Relaxed surfaces of ZrTa3C4 (R-3m)

Miller indices refer to the conventional cell with roughly a = 3.2 Å, c = 31.3 Å. A slab's termination, or an adsorbate's site, needn't be the most stable one. Unless it was free, the lattice is the bulk crystal's, which may come from another functional.

A (01-18) slab (20 C, 15 Ta and 5 Zr atoms), relaxed in r2SCAN:
40
Lattice="3.1935 0 0 0 12.7879 0 0 0 24.1605" pbc="T T F"
C 0 3.099 7.469
C 0 6.53 7.541
C 0 12.763 7.542
Zr 1.597 4.836 7.552
C 0 9.63 7.551
Ta 1.597 1.55 7.674
Ta 1.597 8.074 7.745
Ta 1.597 11.186 7.744
C 1.597 1.54 9.738
Zr 0 3.254 9.834
C 1.597 4.907 9.817
Ta 0 6.442 9.822
C 1.597 8.038 9.843
C 1.597 11.186 9.827
Ta 0 9.62 9.859
Ta 0 12.744 9.856
Ta 1.597 11.161 12.05
C 0 12.726 12.045
Zr 1.597 1.623 12.08
C 0 3.307 12.116
Ta 1.597 4.872 12.111
C 0 6.454 12.063
Ta 1.597 8.017 12.08
C 0 9.579 12.098
Ta 0 3.29 14.305
C 1.597 4.847 14.334
Ta 0 6.413 14.302
C 1.597 7.996 14.317
Ta 0 9.591 14.338
C 1.597 11.126 14.343
Zr 0 12.779 14.326
C 1.597 1.705 14.423
Ta 1.597 4.847 16.416
Ta 1.597 7.959 16.416
Ta 1.597 1.695 16.486
C 0 3.27 16.618
C 0 6.403 16.61
C 0 9.503 16.62
Zr 1.597 11.197 16.608
C 0 0.147 16.691

A (0 1 -1 11) slab (48 C, 36 Ta and 12 Zr atoms), relaxed in r2SCAN:
96
Lattice="6.3871 0 0 1.5968 14.5593 0 0 0 26.9069" pbc="T T F"
Zr 6.383 0.423 7.507
C 1.525 1.814 7.823
C 4.858 1.813 7.825
Ta 3.191 3.182 8.218
Ta 6.386 3.352 8.279
C 1.602 4.794 8.272
C 4.782 4.795 8.281
Ta 3.189 6.259 8.704
Ta 6.386 6.327 8.722
C 1.594 7.852 8.732
C 4.791 7.859 8.726
Ta 3.194 9.357 9.102
Ta 6.39 9.378 9.104
C 1.592 10.91 9.128
C 4.791 10.933 9.125
Zr 3.201 12.578 9.439
Zr 6.376 12.583 9.439
C 1.596 14.304 9.631
C 4.788 14.262 9.767
Ta 1.647 1.199 9.959
Ta 4.733 1.2 9.958
C 3.191 2.826 10.252
C 6.386 2.864 10.287
Ta 1.622 4.427 10.562
Ta 4.764 4.411 10.611
C 3.196 5.959 10.759
C 6.387 5.952 10.761
Ta 1.607 7.475 11.036
Ta 4.777 7.467 11.021
C 3.193 9.064 11.138
C 6.386 9.06 11.136
Zr 1.599 10.741 11.493
Zr 4.789 10.732 11.5
C 3.189 12.373 11.696
C 6.391 12.377 11.695
Ta 1.595 13.953 11.84
Ta 4.786 13.895 11.991
C 1.593 0.908 12.214
C 4.793 0.908 12.218
Ta 3.181 2.433 12.433
Ta 6.404 2.483 12.433
C 1.594 3.991 12.764
C 4.79 3.989 12.753
Ta 3.177 5.547 12.927
Ta 6.399 5.582 12.939
C 1.595 7.116 13.179
C 4.794 7.126 13.184
Zr 3.196 8.77 13.446
Zr 6.385 8.791 13.461
C 1.599 10.445 13.728
C 4.787 10.435 13.723
Ta 3.181 11.978 13.968
Ta 6.403 12.014 13.98
C 1.599 13.57 14.143
C 4.79 13.572 14.154
Ta 1.58 0.518 14.474
Ta 4.803 0.568 14.474
C 3.19 2.094 14.689
C 6.391 2.093 14.693
Ta 4.795 3.666 14.916
Ta 1.598 3.608 15.067
C 3.19 5.184 15.212
C 6.392 5.188 15.211
Zr 1.595 6.819 15.414
Zr 4.791 6.829 15.407
C 3.194 8.501 15.771
C 6.387 8.497 15.768
Ta 1.587 10.085 15.871
Ta 4.803 10.094 15.886
C 3.194 11.609 16.146
C 6.385 11.602 16.148
Ta 1.571 13.133 16.344
Ta 4.816 13.149 16.296
C 1.598 0.137 16.62
C 4.793 0.175 16.655
Ta 3.251 1.801 16.949
Ta 6.337 1.802 16.948
C 4.793 3.299 17.14
C 1.598 3.256 17.275
Zr 3.204 4.977 17.467
Zr 6.379 4.982 17.468
C 4.79 6.627 17.782
C 1.602 6.651 17.779
Ta 3.191 8.182 17.803
Ta 6.387 8.204 17.805
C 1.599 9.709 18.175
C 4.789 9.702 18.181
Ta 3.194 11.234 18.185
Ta 6.391 11.301 18.203
C 1.591 12.767 18.635
C 4.799 12.766 18.625
Ta 3.195 14.209 18.627
Ta 6.39 14.378 18.689
C 3.126 1.188 19.082
C 6.458 1.188 19.084
Zr 1.6 2.579 19.4
